Relaxed structures: Pnma TiB(101) on P-3m1 AgScSe2(10-12)

3 cells of TiB(101) on 2 of AgScSe2(10-12), with [10-1] along [1-210]; the film is strained by +3.0% and +2.1% in the plane and −0.7% along its normal. The learned potential PET-MAD placed the film on the substrate, for up to three pairs of terminations. DFT then relaxed up to 6 Å on each side of the interface, with the rest of the substrate held and the rest of the film rigid, and the same atoms of each slab alone.

The interface (20 Ag, 48 B, 20 Sc, 40 Se and 48 Ti atoms), relaxed in r2SCAN+rVV10:
176
Lattice="7.7702 0 0 0 9.4193 0 0 0 50.4" pbc="T T F"
Se 1.942 3.783 6.862
Se 5.827 3.783 6.862
Se 1.943 0.106 7.218
Se 5.828 0.106 7.218
Sc 3.883 1.993 7.323
Sc 7.768 1.993 7.323
Ag 1.937 6.944 7.549
Ag 5.822 6.944 7.549
Se 3.883 6.162 9.243
Se 7.768 6.162 9.243
Ag 3.879 9.019 9.361
Ag 7.764 9.019 9.361
Sc 1.941 4.293 9.477
Sc 5.826 4.293 9.477
Se 0.001 2.423 9.886
Se 3.886 2.423 9.886
Se 1.942 8.6 11.565
Se 5.828 8.6 11.565
Ag 1.942 2.013 11.879
Ag 5.828 2.013 11.879
Sc 0 6.723 11.879
Sc 3.885 6.723 11.879
Se 1.942 4.845 12.193
Se 5.828 4.845 12.193
Se 0 1.584 13.919
Se 3.885 1.584 13.919
Ag 0 4.417 14.233
Ag 3.885 4.417 14.233
Sc 1.942 9.126 14.233
Sc 5.828 9.126 14.233
Se 0 7.249 14.547
Se 3.885 7.249 14.547
Se 1.942 3.988 16.274
Se 5.828 3.988 16.274
Sc 0 2.111 16.588
Sc 3.885 2.111 16.588
Ag 1.942 6.82 16.588
Ag 5.828 6.82 16.588
Se 1.942 0.233 16.901
Se 5.828 0.233 16.901
Se 0 6.391 18.628
Se 3.885 6.391 18.628
Sc 1.942 4.514 18.942
Sc 5.828 4.514 18.942
Ag 0 9.224 18.942
Ag 3.885 9.224 18.942
Se 0 2.637 19.256
Se 3.885 2.637 19.256
Se 1.942 8.795 20.982
Se 5.828 8.795 20.982
Ag 1.942 2.208 21.296
Ag 5.828 2.208 21.296
Sc 0 6.918 21.296
Sc 3.885 6.918 21.296
Se 1.942 5.041 21.61
Se 5.828 5.041 21.61
Se 0 1.78 23.337
Se 3.885 1.78 23.337
Ag 0 4.612 23.65
Ag 3.885 4.612 23.65
Sc 1.942 9.322 23.65
Sc 5.828 9.322 23.65
Se 0.014 7.442 23.99
Se 3.88 7.446 23.963
Se 1.94 4.15 25.47
Sc 7.728 2.318 25.912
Se 5.763 4.293 25.916
Sc 3.93 2.286 26.005
Ag 1.962 7.034 26.004
Ag 5.847 6.996 25.964
Se 5.806 0.395 26.331
Se 1.941 0.484 26.309
Sc 2.094 4.509 27.974
Ag 0.104 9.094 28.17
Se 3.405 7.116 28.414
Se 0.062 6.115 28.504
Se 0.12 2.696 28.565
Sc 5.318 5.369 28.753
Se 4.129 2.891 28.891
Ag 5.252 9.07 29.252
Ti 2.148 9 30.136
Ti 2.018 2.734 30.285
Ti 2.039 5.972 30.288
Ti 7.432 1.17 30.57
Ti 7.511 4.308 30.551
Ti 7.482 7.553 30.564
Ti 4.297 1.208 31.391
Ti 4.268 4.296 31.361
Ti 4.282 7.461 31.364
B 6.077 5.88 31.588
B 6.138 2.755 31.725
B 6.12 9.052 31.744
B 1.927 1.165 31.864
B 1.911 4.34 31.908
B 1.922 7.494 31.898
B 2.759 2.759 32.406
B 2.765 5.899 32.406
B 2.773 9.044 32.367
B 6.346 1.195 32.632
B 6.342 4.333 32.59
B 6.328 7.468 32.585
Ti 0.399 2.746 32.84
Ti 0.367 5.918 32.82
Ti 0.395 9.038 32.839
Ti 4.933 2.762 33.712
Ti 4.941 5.907 33.705
Ti 4.917 9.038 33.72
Ti 2.498 1.186 34.145
Ti 2.497 7.475 34.147
Ti 2.501 4.331 34.154
Ti 7.056 1.196 35.027
Ti 7.058 4.335 35.017
Ti 7.055 7.462 35.014
B 1.092 2.762 35.266
B 1.094 5.901 35.262
B 1.091 9.039 35.264
B 4.683 1.194 35.481
B 4.686 4.334 35.474
B 4.683 7.47 35.474
B 5.53 2.762 35.989
B 5.53 5.901 35.989
B 5.53 9.041 35.989
B 1.356 1.192 36.209
B 1.356 4.332 36.209
B 1.356 7.471 36.209
Ti 3.162 2.764 36.458
Ti 3.162 5.904 36.458
Ti 3.162 9.044 36.458
Ti 7.729 2.754 37.346
Ti 7.729 5.894 37.346
Ti 7.729 9.033 37.346
Ti 5.271 1.196 37.749
Ti 5.271 4.336 37.749
Ti 5.271 7.476 37.749
Ti 2.068 1.186 38.641
Ti 2.068 4.326 38.641
Ti 2.068 7.466 38.641
B 3.9 2.761 38.896
B 3.9 5.901 38.896
B 3.9 9.041 38.896
B 7.454 1.189 39.08
B 7.454 4.329 39.08
B 7.454 7.469 39.08
B 0.525 2.759 39.577
B 0.525 5.898 39.577
B 0.525 9.038 39.577
B 4.159 1.191 39.843
B 4.159 4.331 39.843
B 4.159 7.471 39.843
Ti 5.946 2.76 40.097
Ti 5.946 5.899 40.097
Ti 5.946 9.039 40.097
Ti 2.754 2.758 40.925
Ti 2.754 5.898 40.925
Ti 2.754 9.038 40.925
Ti 0.378 1.189 41.281
Ti 0.378 4.328 41.281
Ti 0.378 7.468 41.281
Ti 4.904 1.191 42.4
Ti 4.904 4.331 42.4
Ti 4.904 7.471 42.4
B 6.705 2.761 42.582
B 6.705 5.901 42.582
B 6.705 9.041 42.582
B 2.608 1.19 42.856
B 2.608 4.33 42.856
B 2.608 7.47 42.856
B 3.307 2.76 43.068
B 3.307 5.9 43.068
B 3.307 9.04 43.068
B 7.129 1.191 43.266
B 7.129 4.331 43.266
B 7.129 7.471 43.266
Ti 0.973 2.759 43.568
Ti 0.973 5.899 43.568
Ti 0.973 9.039 43.568

The strained slab of Pnma TiB(101) alone (48 B and 48 Ti atoms), relaxed in r2SCAN+rVV10:
96
Lattice="7.7702 0 0 0 9.4193 0 0 0 26.88" pbc="T T F"
Ti 2.086 2.774 6.747
Ti 2.086 5.914 6.747
Ti 2.086 9.054 6.747
Ti 7.489 1.204 7.145
Ti 7.489 4.344 7.145
Ti 7.489 7.484 7.145
Ti 4.282 1.204 7.995
Ti 4.282 4.344 7.995
Ti 4.282 7.484 7.995
B 6.124 2.774 8.253
B 6.124 5.914 8.253
B 6.124 9.053 8.253
B 1.92 1.204 8.441
B 1.92 4.344 8.441
B 1.92 7.484 8.441
B 2.759 2.774 8.943
B 2.759 5.914 8.943
B 2.759 9.054 8.943
B 6.365 1.204 9.17
B 6.365 4.344 9.17
B 6.365 7.484 9.17
Ti 0.401 2.774 9.404
Ti 0.401 5.914 9.405
Ti 0.401 9.053 9.404
Ti 4.943 2.774 10.294
Ti 4.943 5.914 10.294
Ti 4.943 9.054 10.294
Ti 2.502 1.204 10.707
Ti 2.502 4.344 10.708
Ti 2.502 7.484 10.708
Ti 7.066 1.203 11.59
Ti 7.066 4.343 11.59
Ti 7.066 7.483 11.59
B 1.104 2.773 11.838
B 1.104 5.913 11.838
B 1.104 9.053 11.838
B 4.692 1.205 12.051
B 4.692 4.345 12.051
B 4.692 7.484 12.051
B 5.54 2.774 12.56
B 5.54 5.913 12.56
B 5.54 9.053 12.56
B 1.366 1.204 12.781
B 1.366 4.344 12.781
B 1.366 7.483 12.781
Ti 3.172 2.777 13.03
Ti 3.172 5.916 13.03
Ti 3.172 9.056 13.03
Ti 7.739 2.766 13.917
Ti 7.739 5.906 13.917
Ti 7.739 9.046 13.917
Ti 5.282 1.208 14.32
Ti 5.282 4.348 14.32
Ti 5.282 7.488 14.32
Ti 2.078 1.198 15.213
Ti 2.078 4.338 15.213
Ti 2.078 7.478 15.213
B 3.911 2.774 15.467
B 3.911 5.913 15.467
B 3.911 9.053 15.467
B 7.464 1.201 15.651
B 7.464 4.341 15.651
B 7.464 7.481 15.651
B 0.535 2.771 16.149
B 0.535 5.91 16.149
B 0.535 9.05 16.149
B 4.169 1.203 16.415
B 4.169 4.343 16.415
B 4.169 7.483 16.415
Ti 5.956 2.772 16.669
Ti 5.956 5.912 16.669
Ti 5.956 9.051 16.669
Ti 2.765 2.77 17.496
Ti 2.765 5.91 17.496
Ti 2.765 9.05 17.496
Ti 0.388 1.201 17.852
Ti 0.388 4.34 17.852
Ti 0.388 7.48 17.852
Ti 4.914 1.203 18.972
Ti 4.914 4.343 18.972
Ti 4.914 7.483 18.972
B 6.716 2.773 19.153
B 6.716 5.913 19.153
B 6.716 9.053 19.153
B 2.619 1.202 19.427
B 2.619 4.342 19.427
B 2.619 7.482 19.427
B 3.317 2.772 19.639
B 3.317 5.912 19.639
B 3.317 9.052 19.639
B 7.139 1.203 19.838
B 7.139 4.343 19.838
B 7.139 7.483 19.838
Ti 0.983 2.771 20.14
Ti 0.983 5.911 20.14
Ti 0.983 9.051 20.14

The interface (20 Ag, 48 B, 20 Sc, 40 Se and 48 Ti atoms), relaxed in r2SCAN+rVV10:
176
Lattice="7.7702 0 0 0 9.4193 0 0 0 50.4" pbc="T T F"
Se 1.942 3.783 6.582
Se 5.827 3.783 6.582
Se 1.943 0.106 6.938
Se 5.828 0.106 6.938
Sc 3.883 1.993 7.043
Sc 7.768 1.993 7.043
Ag 1.937 6.944 7.269
Ag 5.822 6.944 7.269
Se 3.883 6.162 8.963
Se 7.768 6.162 8.963
Ag 3.879 9.019 9.081
Ag 7.764 9.019 9.081
Sc 1.941 4.293 9.197
Sc 5.826 4.293 9.197
Se 0.001 2.423 9.606
Se 3.886 2.423 9.606
Se 1.942 8.6 11.285
Se 5.828 8.6 11.285
Ag 1.942 2.013 11.599
Ag 5.828 2.013 11.599
Sc 0 6.723 11.599
Sc 3.885 6.723 11.599
Se 1.942 4.845 11.913
Se 5.828 4.845 11.913
Se 0 1.584 13.639
Se 3.885 1.584 13.639
Ag 0 4.417 13.953
Ag 3.885 4.417 13.953
Sc 1.942 9.126 13.953
Sc 5.828 9.126 13.953
Se 0 7.249 14.267
Se 3.885 7.249 14.267
Se 1.942 3.988 15.994
Se 5.828 3.988 15.994
Sc 0 2.111 16.308
Sc 3.885 2.111 16.308
Ag 1.942 6.82 16.308
Ag 5.828 6.82 16.308
Se 1.942 0.233 16.621
Se 5.828 0.233 16.621
Se 0 6.391 18.348
Se 3.885 6.391 18.348
Sc 1.942 4.514 18.662
Sc 5.828 4.514 18.662
Ag 0 9.224 18.662
Ag 3.885 9.224 18.662
Se 0 2.637 18.976
Se 3.885 2.637 18.976
Se 1.942 8.795 20.702
Se 5.828 8.795 20.702
Ag 1.942 2.208 21.016
Ag 5.828 2.208 21.016
Sc 0 6.918 21.016
Sc 3.885 6.918 21.016
Se 1.942 5.041 21.33
Se 5.828 5.041 21.33
Se 0 1.78 23.057
Se 3.885 1.78 23.057
Ag 0 4.612 23.37
Ag 3.885 4.612 23.37
Sc 1.942 9.322 23.37
Sc 5.828 9.322 23.37
Se 3.886 7.448 23.727
Se 7.767 7.45 23.704
Se 1.91 4.247 25.302
Se 5.869 4.272 25.476
Sc 3.91 2.325 25.617
Sc 7.744 2.311 25.707
Ag 1.783 7.159 25.917
Se 1.91 0.488 26.015
Se 5.87 0.473 25.998
Ag 5.99 7.112 25.954
Ag 3.862 9.232 27.71
Sc 1.721 4.692 27.831
Se 3.837 6.351 27.975
Se 3.89 2.945 28.195
Sc 5.945 4.718 28.184
Se 7.745 6.685 28.251
Se 7.745 2.792 28.515
Ag 5.707 9.295 29.645
Ti 3.347 7.722 30.045
Ti 3.315 1.4 30.061
Ti 3.514 4.592 30.102
Ti 0.288 1.46 30.847
Ti 0.289 4.546 30.793
Ti 0.277 7.673 30.806
B 2.12 3.011 31.194
B 5.682 4.573 31.23
B 2.104 6.116 31.165
B 2.049 9.272 31.157
B 5.68 1.45 31.41
B 5.675 7.685 31.403
B 6.49 6.136 31.732
B 6.485 2.997 31.75
B 6.544 9.276 31.815
B 2.303 1.424 32.091
B 2.324 4.566 32.081
B 2.291 7.704 32.065
Ti 4.161 2.976 32.294
Ti 4.153 6.165 32.294
Ti 4.142 9.274 32.277
Ti 0.904 3.009 33.163
Ti 0.904 6.125 33.154
Ti 0.899 9.274 33.166
Ti 6.253 4.57 33.53
Ti 6.265 1.427 33.587
Ti 6.26 7.701 33.581
Ti 3.036 1.423 34.473
Ti 3.04 4.568 34.466
Ti 3.033 7.707 34.468
B 4.847 2.998 34.694
B 4.848 6.135 34.694
B 4.847 9.275 34.692
B 0.671 1.43 34.925
B 0.67 4.569 34.923
B 0.67 7.704 34.923
B 1.516 2.997 35.425
B 1.516 6.136 35.425
B 1.516 9.276 35.425
B 5.111 1.427 35.646
B 5.111 4.566 35.646
B 5.111 7.706 35.646
Ti 6.917 2.999 35.895
Ti 6.917 6.139 35.895
Ti 6.917 9.279 35.895
Ti 3.714 2.989 36.782
Ti 3.714 6.129 36.782
Ti 3.714 9.268 36.782
Ti 1.257 1.431 37.185
Ti 1.257 4.571 37.185
Ti 1.257 7.711 37.185
Ti 5.824 1.421 38.078
Ti 5.824 4.561 38.078
Ti 5.824 7.701 38.078
B 7.635 2.996 38.324
B 7.635 6.136 38.324
B 7.635 9.276 38.324
B 3.456 1.424 38.541
B 3.456 4.564 38.541
B 3.456 7.704 38.541
B 4.299 2.994 39.025
B 4.299 6.133 39.025
B 4.299 9.273 39.025
B 0.124 1.427 39.267
B 0.124 4.566 39.267
B 0.124 7.706 39.267
Ti 1.94 2.995 39.484
Ti 1.94 6.135 39.484
Ti 1.94 9.274 39.484
Ti 6.508 2.994 40.399
Ti 6.508 6.134 40.399
Ti 6.508 9.273 40.399
Ti 4.085 1.424 40.78
Ti 4.085 4.564 40.78
Ti 4.085 7.704 40.78
Ti 0.871 1.426 41.675
Ti 0.871 4.566 41.675
Ti 0.871 7.705 41.675
B 2.687 2.995 41.898
B 2.687 6.135 41.898
B 2.687 9.275 41.898
B 6.361 1.426 42.324
B 6.361 4.566 42.324
B 6.361 7.705 42.324
B 7.147 2.997 42.613
B 7.147 6.136 42.613
B 7.147 9.276 42.613
B 2.943 1.425 42.848
B 2.943 4.565 42.848
B 2.943 7.705 42.848
Ti 4.744 2.993 43.015
Ti 4.744 6.133 43.015
Ti 4.744 9.273 43.015
Ti 1.55 2.991 43.843
Ti 1.55 6.131 43.843
Ti 1.55 9.271 43.843

The strained slab of Pnma TiB(101) alone (48 B and 48 Ti atoms), relaxed in r2SCAN+rVV10:
96
Lattice="7.7702 0 0 0 9.4193 0 0 0 26.88" pbc="T T F"
Ti 3.48 1.449 6.604
Ti 3.48 4.588 6.604
Ti 3.48 7.728 6.604
Ti 0.289 1.448 7.372
Ti 0.289 4.588 7.372
Ti 0.289 7.728 7.372
B 2.062 3.018 7.56
B 2.062 6.158 7.56
B 2.062 9.298 7.56
B 5.696 1.448 7.799
B 5.696 4.588 7.799
B 5.696 7.728 7.799
B 6.482 3.018 8.149
B 6.482 6.158 8.149
B 6.483 9.298 8.149
B 2.325 1.449 8.513
B 2.325 4.588 8.513
B 2.325 7.728 8.513
Ti 4.142 3.018 8.715
Ti 4.142 6.158 8.715
Ti 4.142 9.298 8.715
Ti 0.919 3.019 9.616
Ti 0.919 6.159 9.616
Ti 0.919 9.298 9.616
Ti 6.27 1.448 10.018
Ti 6.27 4.588 10.018
Ti 6.27 7.728 10.018
Ti 3.054 1.448 10.92
Ti 3.054 4.588 10.92
Ti 3.054 7.727 10.92
B 4.869 3.018 11.142
B 4.869 6.158 11.142
B 4.869 9.297 11.142
B 0.687 1.449 11.381
B 0.687 4.589 11.381
B 0.687 7.729 11.381
B 1.534 3.018 11.878
B 1.534 6.158 11.878
B 1.534 9.298 11.878
B 5.129 1.448 12.098
B 5.129 4.588 12.098
B 5.129 7.728 12.098
Ti 6.935 3.021 12.347
Ti 6.935 6.161 12.347
Ti 6.935 9.301 12.347
Ti 3.732 3.011 13.235
Ti 3.732 6.15 13.235
Ti 3.732 9.29 13.235
Ti 1.275 1.453 13.638
Ti 1.275 4.593 13.638
Ti 1.275 7.732 13.638
Ti 5.842 1.443 14.53
Ti 5.842 4.583 14.53
Ti 5.842 7.722 14.53
B 7.653 3.018 14.777
B 7.653 6.158 14.777
B 7.653 9.298 14.777
B 3.474 1.446 14.993
B 3.474 4.586 14.993
B 3.474 7.726 14.993
B 4.317 3.015 15.478
B 4.317 6.155 15.478
B 4.317 9.295 15.478
B 0.142 1.448 15.72
B 0.142 4.588 15.72
B 0.142 7.728 15.72
Ti 1.958 3.016 15.937
Ti 1.958 6.156 15.937
Ti 1.958 9.296 15.937
Ti 6.526 3.015 16.851
Ti 6.526 6.155 16.851
Ti 6.526 9.295 16.851
Ti 4.103 1.446 17.232
Ti 4.103 4.586 17.232
Ti 4.103 7.726 17.232
Ti 0.889 1.447 18.127
Ti 0.889 4.587 18.127
Ti 0.889 7.727 18.127
B 2.705 3.017 18.35
B 2.705 6.157 18.35
B 2.705 9.296 18.35
B 6.379 1.448 18.776
B 6.379 4.587 18.776
B 6.379 7.727 18.776
B 7.165 3.018 19.065
B 7.165 6.158 19.065
B 7.165 9.298 19.065
B 2.962 1.447 19.301
B 2.962 4.587 19.301
B 2.962 7.727 19.301
Ti 4.762 3.015 19.467
Ti 4.762 6.155 19.467
Ti 4.762 9.294 19.467
Ti 1.568 3.013 20.295
Ti 1.568 6.153 20.295
Ti 1.568 9.293 20.295

The interface (20 Ag, 48 B, 20 Sc, 40 Se and 48 Ti atoms), relaxed in r2SCAN+rVV10:
176
Lattice="7.7702 0 0 0 9.4193 0 0 0 50.4" pbc="T T F"
Se 1.942 3.783 6.708
Se 5.827 3.783 6.708
Se 1.943 0.106 7.064
Se 5.828 0.106 7.064
Sc 3.883 1.993 7.168
Sc 7.768 1.993 7.168
Ag 1.937 6.944 7.394
Ag 5.822 6.944 7.394
Se 3.883 6.162 9.088
Se 7.768 6.162 9.088
Ag 3.879 9.019 9.206
Ag 7.764 9.019 9.206
Sc 1.941 4.293 9.322
Sc 5.826 4.293 9.322
Se 0.001 2.423 9.731
Se 3.886 2.423 9.731
Se 1.942 8.6 11.411
Se 5.828 8.6 11.411
Ag 1.942 2.013 11.724
Ag 5.828 2.013 11.724
Sc 0 6.723 11.724
Sc 3.885 6.723 11.724
Se 1.942 4.845 12.038
Se 5.828 4.845 12.038
Se 0 1.584 13.765
Se 3.885 1.584 13.765
Ag 0 4.417 14.079
Ag 3.885 4.417 14.079
Sc 1.942 9.126 14.079
Sc 5.828 9.126 14.079
Se 0 7.249 14.393
Se 3.885 7.249 14.393
Se 1.942 3.988 16.119
Se 5.828 3.988 16.119
Sc 0 2.111 16.433
Sc 3.885 2.111 16.433
Ag 1.942 6.82 16.433
Ag 5.828 6.82 16.433
Se 1.942 0.233 16.747
Se 5.828 0.233 16.747
Se 0 6.391 18.474
Se 3.885 6.391 18.474
Sc 1.942 4.514 18.787
Sc 5.828 4.514 18.787
Ag 0 9.224 18.787
Ag 3.885 9.224 18.787
Se 0 2.637 19.101
Se 3.885 2.637 19.101
Se 1.942 8.795 20.828
Se 5.828 8.795 20.828
Ag 1.942 2.208 21.142
Ag 5.828 2.208 21.142
Sc 0 6.918 21.142
Sc 3.885 6.918 21.142
Se 1.942 5.041 21.455
Se 5.828 5.041 21.455
Se 0 1.78 23.182
Se 3.885 1.78 23.182
Ag 0 4.612 23.496
Ag 3.885 4.612 23.496
Sc 1.942 9.322 23.496
Sc 5.828 9.322 23.496
Se 0.006 7.461 23.811
Se 3.886 7.454 23.836
Se 1.938 4.261 25.521
Se 5.85 4.279 25.549
Sc 3.889 2.376 25.744
Sc 0.024 2.374 25.821
Ag 1.905 7.127 25.926
Ag 5.894 7.075 25.948
Se 5.832 0.531 26.057
Se 1.968 0.507 26.241
Se 3.834 6.475 27.987
Se 0.031 6.817 28.028
Sc 1.715 4.79 28.206
Se 3.955 2.99 28.333
Sc 6.088 4.886 28.335
Se 7.751 2.829 28.424
Ag 5.705 9.186 28.459
Ag 1.651 9.221 28.867
Ti 3.963 7.651 30.221
Ti 3.96 1.38 30.28
Ti 3.9 4.588 30.299
B 5.664 9.241 30.611
B 5.658 6.104 30.653
B 1.69 1.382 30.817
B 5.696 2.965 30.838
B 1.694 4.571 30.767
B 1.661 7.695 30.84
Ti 0.112 2.964 31.112
B 2.419 2.961 31.198
B 2.414 6.141 31.172
B 2.449 9.245 31.172
B 6.003 4.553 31.289
B 5.994 1.384 31.388
Ti 0.05 6.156 31.393
B 5.983 7.671 31.386
Ti 0.038 9.23 31.529
Ti 4.429 2.973 32.602
Ti 4.523 6.106 32.582
Ti 4.565 9.24 32.553
Ti 2.123 4.54 32.941
Ti 2.139 1.395 32.971
Ti 2.159 7.69 32.983
Ti 6.727 1.396 33.765
Ti 6.738 4.535 33.751
Ti 6.722 7.685 33.785
B 0.732 6.106 34.029
B 0.735 9.253 34.035
B 0.744 2.969 34.064
B 4.356 1.397 34.305
B 4.366 4.544 34.3
B 4.355 7.68 34.302
B 5.217 2.972 34.787
B 5.211 6.108 34.8
B 5.203 9.252 34.791
B 0.989 1.399 34.999
B 0.989 4.54 34.99
B 0.993 7.677 34.998
Ti 2.813 2.972 35.246
Ti 2.813 6.112 35.246
Ti 2.813 9.252 35.246
Ti 7.38 2.962 36.133
Ti 7.38 6.102 36.133
Ti 7.38 9.241 36.133
Ti 4.923 1.404 36.536
Ti 4.923 4.544 36.536
Ti 4.923 7.684 36.536
Ti 1.719 1.394 37.429
Ti 1.719 4.534 37.429
Ti 1.719 7.674 37.429
B 3.531 2.969 37.675
B 3.531 6.109 37.675
B 3.531 9.249 37.675
B 7.122 1.397 37.892
B 7.122 4.537 37.892
B 7.122 7.677 37.892
B 0.192 2.97 38.4
B 0.192 6.109 38.4
B 0.192 9.249 38.4
B 3.791 1.4 38.613
B 3.791 4.54 38.613
B 3.791 7.679 38.613
Ti 5.597 2.968 38.848
Ti 5.597 6.108 38.848
Ti 5.597 9.248 38.848
Ti 2.398 2.968 39.743
Ti 2.398 6.108 39.743
Ti 2.398 9.248 39.743
Ti 7.73 1.399 40.154
Ti 7.73 4.539 40.154
Ti 7.73 7.679 40.154
Ti 4.5 1.399 41.033
Ti 4.5 4.539 41.033
Ti 4.5 7.678 41.033
B 6.316 2.97 41.268
B 6.316 6.109 41.268
B 6.316 9.249 41.268
B 2.134 1.399 41.498
B 2.134 4.539 41.498
B 2.134 7.679 41.498
B 2.986 2.97 42.009
B 2.986 6.11 42.009
B 2.986 9.249 42.009
B 6.557 1.4 42.187
B 6.557 4.54 42.187
B 6.557 7.679 42.187
Ti 0.608 2.966 42.447
Ti 0.608 6.105 42.447
Ti 0.608 9.245 42.447
Ti 5.144 2.966 43.272
Ti 5.144 6.106 43.272
Ti 5.144 9.246 43.272
Ti 2.812 1.403 43.718
Ti 2.812 4.542 43.718
Ti 2.812 7.682 43.718

The strained slab of Pnma TiB(101) alone (48 B and 48 Ti atoms), relaxed in r2SCAN+rVV10:
96
Lattice="7.7702 0 0 0 9.4193 0 0 0 26.88" pbc="T T F"
Ti 3.957 1.422 6.696
Ti 3.957 4.562 6.696
Ti 3.957 7.701 6.696
B 5.575 2.992 7.023
B 5.575 6.132 7.024
B 5.575 9.271 7.024
B 1.631 1.422 7.255
B 1.631 4.562 7.255
B 1.631 7.701 7.255
B 2.35 2.992 7.503
B 2.35 6.131 7.503
B 2.35 9.271 7.503
B 5.957 1.422 7.723
B 5.957 4.562 7.723
B 5.957 7.702 7.723
Ti 0.009 2.992 7.891
Ti 0.009 6.131 7.891
Ti 0.009 9.271 7.891
Ti 4.557 2.992 9.002
Ti 4.557 6.132 9.002
Ti 4.557 9.272 9.002
Ti 2.182 1.421 9.387
Ti 2.183 4.561 9.387
Ti 2.182 7.701 9.387
Ti 6.75 1.421 10.186
Ti 6.75 4.561 10.186
Ti 6.75 7.701 10.186
B 0.764 2.99 10.452
B 0.764 6.13 10.452
B 0.764 9.27 10.452
B 4.388 1.423 10.73
B 4.388 4.563 10.73
B 4.388 7.703 10.73
B 5.232 2.993 11.225
B 5.232 6.133 11.225
B 5.232 9.272 11.225
B 1.014 1.42 11.413
B 1.014 4.559 11.413
B 1.014 7.699 11.413
Ti 2.84 2.994 11.668
Ti 2.84 6.134 11.668
Ti 2.84 9.274 11.668
Ti 7.407 2.984 12.556
Ti 7.407 6.124 12.556
Ti 7.407 9.264 12.556
Ti 4.95 1.426 12.959
Ti 4.95 4.566 12.959
Ti 4.95 7.706 12.959
Ti 1.746 1.416 13.851
Ti 1.746 4.556 13.851
Ti 1.746 7.696 13.851
B 3.558 2.991 14.098
B 3.558 6.131 14.098
B 3.558 9.271 14.098
B 7.149 1.419 14.314
B 7.149 4.559 14.314
B 7.149 7.699 14.314
B 0.219 2.992 14.822
B 0.219 6.131 14.822
B 0.219 9.271 14.822
B 3.818 1.422 15.035
B 3.818 4.562 15.035
B 3.818 7.701 15.035
Ti 5.625 2.99 15.27
Ti 5.625 6.13 15.27
Ti 5.625 9.27 15.27
Ti 2.426 2.99 16.165
Ti 2.426 6.13 16.165
Ti 2.426 9.27 16.165
Ti 7.757 1.421 16.576
Ti 7.757 4.561 16.576
Ti 7.757 7.701 16.576
Ti 4.527 1.421 17.456
Ti 4.527 4.561 17.456
Ti 4.527 7.7 17.456
B 6.343 2.992 17.69
B 6.343 6.131 17.69
B 6.343 9.271 17.69
B 2.161 1.422 17.92
B 2.161 4.561 17.92
B 2.161 7.701 17.92
B 3.014 2.992 18.431
B 3.014 6.132 18.431
B 3.014 9.272 18.431
B 6.584 1.422 18.61
B 6.584 4.562 18.61
B 6.584 7.702 18.61
Ti 0.635 2.988 18.869
Ti 0.635 6.128 18.869
Ti 0.635 9.267 18.869
Ti 5.171 2.989 19.694
Ti 5.171 6.128 19.694
Ti 5.171 9.268 19.694
Ti 2.839 1.425 20.14
Ti 2.839 4.564 20.14
Ti 2.839 7.704 20.14
